Relaxed surfaces of Nb5W2Pd2N6 (R3m)

Miller indices refer to the conventional cell with roughly a = 2.9 Å, c = 71.0 Å. A slab's termination, or an adsorbate's site, needn't be the most stable one. Unless it was free, the lattice is the bulk crystal's, which may come from another functional.

A (0001) slab (6 N, 5 Nb, 2 Pd and 2 W atoms), relaxed in RPBE:
15
Lattice="2.9464 0 0 -1.4732 2.5517 0 0 0 36.3499" pbc="T T F"
Pd 0 0 7.391
W 0 1.701 9.484
N 0 0 10.88
Nb 0 1.701 12.362
N 0 0 13.811
Nb 0 1.701 15.272
N 0 0 16.722
Nb 0 1.701 18.178
N 0 0 19.633
Nb 0 1.701 21.083
N 0 0 22.544
Nb 0 1.701 23.993
N 0 0 25.475
W 0 1.701 26.871
Pd 0 0 28.964

A (0001) slab with H added as an adsorbate (1 H, 18 N, 15 Nb, 6 Pd and 6 W atoms), relaxed in RPBE with the first 39 atoms held:
46
Lattice="0 5.1034 0 -4.4197 2.5517 0 0 0 36.3499" pbc="T T F"
Pd 0 0 6.141
Pd -1.473 2.552 6.141
Pd -2.946 5.103 6.141
W -2.946 1.701 8.234
W 0 1.701 8.234
W -1.473 4.253 8.234
N 0 0 9.63
N -1.473 2.552 9.63
N -2.946 5.103 9.63
Nb -2.946 1.701 11.112
Nb 0 1.701 11.112
Nb -1.473 4.253 11.112
N 0 0 12.561
N -1.473 2.552 12.561
N -2.946 5.103 12.561
Nb -2.946 1.701 14.022
Nb 0 1.701 14.022
Nb -1.473 4.253 14.022
N 0 0 15.472
N -1.473 2.552 15.472
N -2.946 5.103 15.472
Nb -2.946 1.701 16.928
Nb 0 1.701 16.928
Nb -1.473 4.253 16.928
N 0 0 18.383
N -1.473 2.552 18.383
N -2.946 5.103 18.383
Nb -2.946 1.701 19.833
Nb 0 1.701 19.833
Nb -1.473 4.253 19.833
N 0 0 21.294
N -1.473 2.552 21.294
N -2.946 5.103 21.294
Nb -2.946 1.701 22.743
Nb 0 1.701 22.743
Nb -1.473 4.253 22.743
N 0 0 24.225
N -1.473 2.552 24.225
N -2.946 5.103 24.225
W -2.942 1.704 25.612
W 0 1.696 25.612
W -1.478 4.255 25.612
Pd -1.42 2.582 27.715
Pd -2.998 5.133 27.715
Pd -4.419 7.594 27.715
H -4.418 5.953 28.731

A (0001) slab with H added as an adsorbate (1 H, 18 N, 15 Nb, 6 Pd and 6 W atoms), relaxed in RPBE with the first 39 atoms held:
46
Lattice="0 5.1034 0 -4.4197 2.5517 0 0 0 36.3499" pbc="T T F"
Pd 0 0 6.141
Pd -1.473 2.552 6.141
Pd -2.946 5.103 6.141
W -2.946 1.701 8.234
W 0 1.701 8.234
W -1.473 4.253 8.234
N 0 0 9.63
N -1.473 2.552 9.63
N -2.946 5.103 9.63
Nb -2.946 1.701 11.112
Nb 0 1.701 11.112
Nb -1.473 4.253 11.112
N 0 0 12.561
N -1.473 2.552 12.561
N -2.946 5.103 12.561
Nb -2.946 1.701 14.022
Nb 0 1.701 14.022
Nb -1.473 4.253 14.022
N 0 0 15.472
N -1.473 2.552 15.472
N -2.946 5.103 15.472
Nb -2.946 1.701 16.928
Nb 0 1.701 16.928
Nb -1.473 4.253 16.928
N 0 0 18.383
N -1.473 2.552 18.383
N -2.946 5.103 18.383
Nb -2.946 1.701 19.833
Nb 0 1.701 19.833
Nb -1.473 4.253 19.833
N 0 0 21.294
N -1.473 2.552 21.294
N -2.946 5.103 21.294
Nb -2.946 1.701 22.743
Nb 0 1.701 22.743
Nb -1.473 4.253 22.743
N 0 0 24.225
N -1.473 2.552 24.225
N -2.946 5.103 24.225
W -2.946 1.701 25.616
W 0 1.701 25.614
W -1.473 4.253 25.614
Pd -4.374 2.525 27.729
Pd -1.519 2.525 27.729
Pd -2.946 5.156 27.729
H -2.946 1.701 28.717

A (0001) slab with H added as an adsorbate (1 H, 18 N, 15 Nb, 6 Pd and 6 W atoms), relaxed in RPBE with the first 39 atoms held:
46
Lattice="0 5.1034 0 -4.4197 2.5517 0 0 0 36.3499" pbc="T T F"
Pd 0 0 6.141
Pd -1.473 2.552 6.141
Pd -2.946 5.103 6.141
W -2.946 1.701 8.234
W 0 1.701 8.234
W -1.473 4.253 8.234
N 0 0 9.63
N -1.473 2.552 9.63
N -2.946 5.103 9.63
Nb -2.946 1.701 11.112
Nb 0 1.701 11.112
Nb -1.473 4.253 11.112
N 0 0 12.561
N -1.473 2.552 12.561
N -2.946 5.103 12.561
Nb -2.946 1.701 14.022
Nb 0 1.701 14.022
Nb -1.473 4.253 14.022
N 0 0 15.472
N -1.473 2.552 15.472
N -2.946 5.103 15.472
Nb -2.946 1.701 16.928
Nb 0 1.701 16.928
Nb -1.473 4.253 16.928
N 0 0 18.383
N -1.473 2.552 18.383
N -2.946 5.103 18.383
Nb -2.946 1.701 19.833
Nb 0 1.701 19.833
Nb -1.473 4.253 19.833
N 0 0 21.294
N -1.473 2.552 21.294
N -2.946 5.103 21.294
Nb -2.946 1.701 22.743
Nb 0 1.701 22.743
Nb -1.473 4.253 22.743
N 0 0 24.225
N -1.473 2.552 24.225
N -2.946 5.103 24.225
W -2.946 1.701 25.615
W 0 1.702 25.615
W -1.474 4.252 25.615
Pd 0 0 27.724
Pd -1.473 2.552 27.704
Pd -2.946 5.103 27.704
H 0 0 29.341
